Relaxed surfaces of AlGaN2 (R3m)

Miller indices refer to the conventional cell with roughly a = 3.1 Å, c = 15.3 Å. A slab's termination, or an adsorbate's site, needn't be the most stable one. Unless it was free, the lattice is the bulk crystal's, which may come from another functional.

A (01-18) slab (7 Al, 7 Ga and 14 N atoms), relaxed in r2SCAN+rVV10 with the first 12 atoms held:
28
Lattice="3.1107 0 0 0 8.7976 0 0 0 23.3348" pbc="T T F"
N 0 1.127 10.144
Al 1.555 2.202 10.109
N 0 5.481 10.08
Ga 1.555 6.604 10.114
N 1.555 3.281 11.635
Al 0 0.003 11.665
Ga 0 4.405 11.669
N 1.555 7.725 11.7
N 0 1.081 13.19
Ga 1.555 2.205 13.224
Al 1.555 6.601 13.22
N 0 5.526 13.255
N 0 1.123 6.87
N 0 5.532 7.036
Ga 1.555 2.054 7.129
Al 1.555 6.388 7.176
Ga 0 0.031 8.482
Al 0 4.394 8.503
N 1.555 7.709 8.478
N 1.555 3.333 8.574
N 1.555 3.359 14.812
Al 0 4.403 14.821
N 1.555 7.683 14.798
Ga 0 0.018 14.861
Al 1.555 2.071 16.16
Ga 1.555 6.373 16.195
N 0 1.227 16.358
N 0 5.432 16.386

A (11-20) slab (7 Al, 7 Ga and 14 N atoms), relaxed in r2SCAN+rVV10:
28
Lattice="5.3879 0 0 1.796 5.0785 0 0 0 23.2721" pbc="T T F"
N 5.367 1.859 6.848
N 3.544 4.456 6.98
Al 0.129 0.104 7.137
Ga 3.735 2.645 7.087
Ga 6.266 2.54 8.427
N 2.666 1.856 8.473
N 6.258 4.476 8.501
Al 4.473 5.071 8.468
N 5.374 1.867 10.049
Ga 3.568 2.542 10.069
N 3.58 4.486 10.072
Al 7.168 5.07 10.082
N 2.674 1.864 11.636
Ga 6.255 2.534 11.636
N 6.267 4.48 11.636
Al 4.469 5.069 11.636
N 5.374 1.867 13.223
Ga 3.568 2.542 13.203
N 3.58 4.486 13.2
Al 7.168 5.07 13.19
N 2.666 1.856 14.799
Ga 6.266 2.54 14.845
N 6.258 4.476 14.771
Al 4.473 5.071 14.804
Al 0.129 0.104 16.135
Ga 3.735 2.645 16.185
N 3.544 4.456 16.292
N 5.367 1.859 16.424

A (01-18) slab (11 Al, 11 Ga and 22 N atoms), relaxed in r2SCAN+rVV10 with the first 14 atoms held:
44
Lattice="3.1107 0 0 0 8.7976 0 0 0 29.5551" pbc="T T F"
N 1.555 7.725 11.7
N 0 1.081 13.19
Ga 1.555 2.205 13.224
Al 1.555 6.601 13.22
N 0 5.526 13.255
N 1.555 7.679 14.745
Ga 0 0.005 14.779
N 1.555 3.326 14.81
Al 0 4.401 14.775
Al 1.555 2.201 16.33
N 0 5.479 16.301
Ga 1.555 6.603 16.334
N 0 1.126 16.365
N 1.555 3.28 17.856
N 0 1.128 6.843
N 0 5.52 7.013
Ga 1.555 2.057 7.109
Al 1.555 6.375 7.154
Ga 0 0.027 8.444
N 1.555 7.707 8.447
Al 0 4.386 8.485
N 1.555 3.325 8.562
N 0 5.484 10.047
N 0 1.113 10.111
Al 1.555 2.192 10.1
Ga 1.555 6.622 10.094
Al 0 0.006 11.647
N 1.555 3.281 11.622
Ga 0 4.414 11.651
Al 0 0.002 17.903
Ga 0 4.415 17.911
N 1.555 7.723 17.936
N 0 1.057 19.448
Ga 1.555 2.192 19.446
N 0 5.534 19.508
Al 1.555 6.614 19.469
N 1.555 3.351 21.036
Ga 0 0.012 21.125
Al 0 4.393 21.056
N 1.555 7.678 21.059
Al 1.555 2.077 22.397
Ga 1.555 6.353 22.442
N 0 1.236 22.607
N 0 5.41 22.63
